Relaxed crystal structures

HgIn2SnS6 (I41/amd), relaxed in r2SCAN+rVV10:
{"group": "I4_1/amd", "origin": 2, "cell": {"a": 7.648, "c": 32.369}, "sites": [["Hg", "8e", 0, 0.25, 0.2023], ["Sn", "8c", 0, 0, 0], ["In", "16h", 0, -0.0143, 0.3337], ["S", "16h", 0, -0.0172, 0.2517], ["S", "16h", 0, 0.0064, 0.0779], ["S", "16h", 0, 0.0268, 0.4135]]}

HgIn2SnS6 (I41/amd), relaxed in r2SCAN:
{"group": "I4_1/amd", "origin": 2, "cell": {"a": 7.681, "c": 32.634}, "sites": [["Hg", "8e", 0, 0.25, 0.2021], ["Sn", "8c", 0, 0, 0], ["In", "16h", 0, -0.0128, 0.3332], ["S", "16h", 0, -0.0175, 0.2515], ["S", "16h", 0, 0.009, 0.0773], ["S", "16h", 0, 0.0262, 0.4131]]}

HgIn2TiS6 (I41/amd), relaxed in r2SCAN+rVV10:
{"group": "I4_1/amd", "origin": 2, "cell": {"a": 7.455, "c": 32.852}, "sites": [["Hg", "8e", 0, 0.25, 0.2063], ["Ti", "8c", 0, 0, 0], ["In", "16h", 0, -0.0129, 0.333], ["S", "16h", 0, -0.0294, 0.2507], ["S", "16h", 0, 0.0029, 0.0742], ["S", "16h", 0, 0.0213, 0.4131]]}

HgIn2HfS6 (I41/amd), relaxed in r2SCAN+rVV10:
{"group": "I4_1/amd", "origin": 2, "cell": {"a": 7.59, "c": 32.724}, "sites": [["Hg", "8e", 0, 0.25, 0.2016], ["Hf", "8c", 0, 0, 0], ["In", "16h", 0, -0.0157, 0.3341], ["S", "16h", 0, -0.021, 0.2504], ["S", "16h", 0, 0.0076, 0.078], ["S", "16h", 0, 0.0284, 0.4138]]}

HfS2 (P-3m1), relaxed in r2SCAN+rVV10:
{"group": "P-3m1", "cell": {"a": 3.63, "c": 5.88}, "sites": [["Hf", "1a", 0, 0, 0], ["S", "2d", "1/3", "2/3", 0.2446]]}

Hg2SnS4 (I-4), relaxed in r2SCAN+rVV10:
{"group": "I-4", "cell": {"a": 5.594, "c": 11.201}, "sites": [["Sn", "2a", 0, 0, 0], ["Hg", "2b", 0, 0, 0.5], ["Hg", "2c", 0, 0.5, 0.25], ["S", "8g", 0.2666, 0.2089, 0.1336]]}

HgSc2SnS6 (I41/amd), relaxed in r2SCAN+rVV10:
{"group": "I4_1/amd", "origin": 2, "cell": {"a": 7.593, "c": 32.01}, "sites": [["Hg", "8e", 0, 0.25, 0.2033], ["Sn", "8c", 0, 0, 0], ["Sc", "16h", 0, -0.013, 0.335], ["S", "16h", 0, -0.0166, 0.2526], ["S", "16h", 0, 0.0108, 0.0787], ["S", "16h", 0, 0.029, 0.414]]}

Hg2ScIn3Sn2S12 (C2/m), relaxed in r2SCAN+rVV10:
{"group": "I2/m", "cell": {"a": 7.625, "b": 7.645, "c": 32.246, "beta": 90.21}, "sites": [["Hg", "4i", 0.2428, 0, 0.201], ["Hg", "4i", 0.7487, 0, 0.4527], ["Sn", "2a", 0, 0, 0], ["Sn", "2d", 0.5, 0, 0], ["Sn", "4f", 0.25, 0.25, 0.75], ["Sc", "4i", 0.9805, 0, 0.3335], ["In", "4i", 0.5163, 0, 0.3334], ["In", "8j", 0.2516, 0.2357, 0.0844], ["S", "4i", 0.9839, 0, 0.2526], ["S", "4i", 0.5182, 0, 0.2515], ["S", "8j", 0.2502, 0.2329, 0.0019], ["S", "4i", 0.0069, 0, 0.0783], ["S", "4i", 0.4952, 0, 0.0784], ["S", "8j", 0.2516, 0.2552, 0.8282], ["S", "4i", 0.0229, 0, 0.4126], ["S", "4i", 0.4709, 0, 0.4133], ["S", "8j", 0.2537, 0.2804, 0.1645]]}

HgScInSnS6 (I41md), relaxed in r2SCAN+rVV10:
{"group": "I4_1md", "cell": {"a": 7.618, "c": 32.27}, "sites": [["Hg", "4a", 0, 0, 0.2028], ["Hg", "4a", 0, 0, 0.5489], ["Sn", "8b", 0, 0.2509, 0.0001], ["Sc", "8b", 0, 0.2644, 0.3334], ["In", "8b", 0, 0.2358, 0.6659], ["S", "8b", 0, 0.267, 0.2521], ["S", "8b", 0, 0.2335, 0.7483], ["S", "8b", 0, 0.2387, 0.0782], ["S", "8b", 0, 0.2554, 0.9216], ["S", "8b", 0, 0.2243, 0.4127], ["S", "8b", 0, 0.2809, 0.5855]]}

HgScInSnS6 (P2/c), relaxed in r2SCAN+rVV10:
{"group": "P2/c", "cell": {"a": 10.772, "b": 10.761, "c": 16.969, "beta": 108.49}, "sites": [["Hg", "4g", 0.8276, 0.1261, 0.4065], ["Hg", "4g", 0.329, 0.6242, 0.4062], ["Sn", "4g", 0.7519, 0.248, 0], ["Sn", "2d", 0.5, 0, 0], ["Sn", "2c", 0, 0.5, 0], ["Sc", "4g", 0.0896, 0.2548, 0.6694], ["Sc", "4g", 0.8299, 0.9951, 0.6693], ["In", "4g", 0.5943, 0.7599, 0.6688], ["In", "4g", 0.3244, 0.4902, 0.6687], ["S", "4g", 0.0104, 0.2574, 0.5058], ["S", "4g", 0.7453, 0.9927, 0.5057], ["S", "4g", 0.5115, 0.7589, 0.5045], ["S", "4g", 0.2432, 0.4909, 0.5045], ["S", "4g", 0.8281, 0.2446, 0.1563], ["S", "4g", 0.5835, 0.0001, 0.1564], ["S", "4g", 0.3227, 0.75, 0.1564], ["S", "4g", 0.0785, 0.5051, 0.1564], ["S", "4g", 0.1497, 0.2363, 0.8273], ["S", "4g", 0.9273, 0.0137, 0.827], ["S", "4g", 0.6501, 0.7364, 0.8276], ["S", "4g", 0.4277, 0.5137, 0.8277]]}

HgIn2SnSe2S4 (I41/amd), relaxed in r2SCAN+rVV10:
{"group": "I4_1/amd", "origin": 2, "cell": {"a": 7.819, "c": 32.866}, "sites": [["Hg", "8e", 0, 0.25, 0.2088], ["Sn", "8c", 0, 0, 0], ["In", "16h", 0, -0.0201, 0.3325], ["S", "16h", 0, -0.0248, 0.2519], ["S", "16h", 0, 0.0098, 0.0766], ["Se", "16h", 0, 0.0225, 0.4149]]}

Hg2In4Sn2SeS11 (C2/m), relaxed in r2SCAN+rVV10:
{"group": "I2/m", "cell": {"a": 7.691, "b": 7.693, "c": 32.481, "beta": 89.86}, "sites": [["Hg", "4i", 0.2495, 0, 0.2022], ["Hg", "4i", 0.7309, 0, 0.4556], ["Sn", "2a", 0, 0, 0], ["Sn", "2d", 0.5, 0, 0], ["Sn", "4f", 0.25, 0.25, 0.75], ["In", "4i", 0.9843, 0, 0.3326], ["In", "4i", 0.5131, 0, 0.3325], ["In", "8j", 0.2466, 0.2328, 0.0843], ["S", "4i", 0.9819, 0, 0.2515], ["S", "4i", 0.5181, 0, 0.2511], ["S", "8j", 0.2473, 0.2298, 0.0022], ["S", "4i", 0.0046, 0, 0.0783], ["S", "4i", 0.491, 0, 0.0775], ["S", "8j", 0.2484, 0.2577, 0.8273], ["Se", "4i", 0.019, 0, 0.415], ["S", "4i", 0.4701, 0, 0.4125], ["S", "8j", 0.2504, 0.277, 0.1641]]}

Hg2ScIn3Sn2S12 (Imm2), relaxed in r2SCAN+rVV10:
{"group": "Imm2", "cell": {"a": 7.64, "b": 7.623, "c": 32.33}, "sites": [["Hg", "2a", 0, 0, 0.2026], ["Hg", "2b", 0, 0.5, 0.4522], ["Hg", "2a", 0, 0, 0.5474], ["Hg", "2b", 0, 0.5, 0.799], ["Sn", "4d", 0, 0.2504, -0.0005], ["Sn", "4c", 0.2496, 0, 0.7504], ["Sc", "4d", 0, 0.2642, 0.3333], ["In", "4c", 0.2356, 0, 0.0836], ["In", "4d", 0, 0.2352, 0.6665], ["In", "4c", 0.2639, 0, 0.4156], ["S", "4d", 0, 0.2671, 0.2523], ["S", "4c", 0.2329, 0, 0.0013], ["S", "4d", 0, 0.233, 0.7486], ["S", "4c", 0.2668, 0, 0.4978], ["S", "4d", 0, 0.2443, 0.0776], ["S", "4c", 0.262, 0, 0.8282], ["S", "4d", 0, 0.2561, 0.9214], ["S", "4c", 0.2445, 0, 0.6722], ["S", "4d", 0, 0.2238, 0.4123], ["S", "4c", 0.2764, 0, 0.1636], ["S", "4d", 0, 0.2767, 0.5864], ["S", "4c", 0.2192, 0, 0.3353]]}
